Relaxed surfaces of BaInAs (P4/nmm)

Miller indices refer to the conventional cell with roughly a = 4.5 Å, c = 9.6 Å. A slab's termination, or an adsorbate's site, needn't be the most stable one. Unless it was free, the lattice is the bulk crystal's, which may come from another functional.

A (110) slab (10 As, 10 Ba and 10 In atoms), relaxed in r2SCAN+rVV10:
30
Lattice="6.572 0 0 0 9.5766 0 0 0 28.9439" pbc="T T F"
Ba 3.286 1.623 7.904
As 0 1.72 7.86
As 3.286 7.857 7.86
Ba 0 7.953 7.904
In 0 4.195 8.406
In 3.286 5.381 8.406
Ba 0 1.565 11.214
As 3.286 1.681 11.161
As 0 7.896 11.161
Ba 3.286 8.012 11.214
In 3.286 4.232 11.336
In 0 5.344 11.336
Ba 3.286 1.627 14.472
As 0 1.691 14.472
In 0 4.237 14.472
In 3.286 5.339 14.472
As 3.286 7.886 14.472
Ba 0 7.95 14.472
In 3.286 4.232 17.608
In 0 5.344 17.608
Ba 0 1.565 17.73
Ba 3.286 8.012 17.73
As 3.286 1.681 17.783
As 0 7.896 17.783
In 0 4.195 20.537
In 3.286 5.381 20.537
Ba 3.286 1.623 21.04
Ba 0 7.953 21.04
As 0 1.72 21.084
As 3.286 7.857 21.084

A (001) slab (4 As, 4 Ba and 4 In atoms), relaxed in r2SCAN+rVV10:
12
Lattice="4.6471 0 0 0 4.6471 0 0 0 31.7246" pbc="T T F"
Ba 1.162 1.162 7.935
As 3.485 3.485 7.995
In 3.485 3.485 10.54
In 1.162 1.162 11.623
As 1.162 1.162 14.166
Ba 3.485 3.485 14.246
Ba 1.162 1.162 17.478
As 3.485 3.485 17.558
In 3.485 3.485 20.102
In 1.162 1.162 21.185
As 1.162 1.162 23.73
Ba 3.485 3.485 23.789

A (111) slab (10 As, 10 Ba and 10 In atoms), relaxed in r2SCAN+rVV10:
30
Lattice="6.572 0 0 3.286 10.1247 0 0 0 30.9886" pbc="T T F"
As 6.572 5.731 8.592
In 6.572 3.226 8.743
Ba 3.286 5.906 8.789
As 3.286 8.952 9.679
Ba 6.572 8.952 9.697
In 6.572 1.133 10.831
In 3.286 2.211 11.367
As 3.286 4.727 11.816
Ba 6.572 4.904 11.978
As 6.572 8.024 12.844
Ba 3.286 7.947 12.863
In 3.286 0.257 13.818
In 6.572 1.293 14.191
As 6.572 3.727 15.004
Ba 3.286 3.799 15.026
As 3.286 6.924 15.984
Ba 6.572 6.852 15.962
In 3.286 9.358 16.797
In 3.286 0.269 17.171
As 3.286 2.627 18.145
Ba 6.572 2.704 18.126
Ba 3.286 5.747 19.01
As 6.572 5.924 19.172
In 6.572 8.44 19.621
In 3.286 9.518 20.158
Ba 3.286 1.699 21.291
As 6.572 1.7 21.31
Ba 6.572 4.745 22.199
In 3.286 7.425 22.246
As 3.286 4.92 22.396

A (210) slab (10 As, 10 Ba and 10 In atoms), relaxed in r2SCAN+rVV10:
30
Lattice="9.5766 0 0 0 10.3912 0 0 0 25.1521" pbc="T T F"
Ba 8.069 10.03 7.927
As 1.765 10.052 7.944
In 4.135 10.315 8.738
As 7.881 2.624 8.845
Ba 1.576 2.72 8.957
In 5.376 2.65 9.369
Ba 7.977 5.631 10.031
As 1.712 5.719 10.029
In 4.214 5.605 10.381
As 7.926 8.768 10.844
In 5.349 8.598 11.001
Ba 1.609 8.809 11.051
Ba 8.024 1.52 12.006
As 1.663 1.595 12.066
In 4.217 1.687 12.119
In 5.36 4.548 13.033
As 7.914 4.64 13.086
Ba 1.552 4.714 13.146
Ba 7.968 7.817 14.101
In 4.227 8.028 14.151
As 1.65 7.858 14.308
In 5.363 0.629 14.771
As 7.865 0.516 15.123
Ba 1.599 0.604 15.121
In 4.2 3.585 15.784
Ba 8 3.515 16.195
As 1.695 3.611 16.307
In 5.441 6.311 16.414
Ba 1.507 6.596 17.225
As 7.812 6.574 17.208
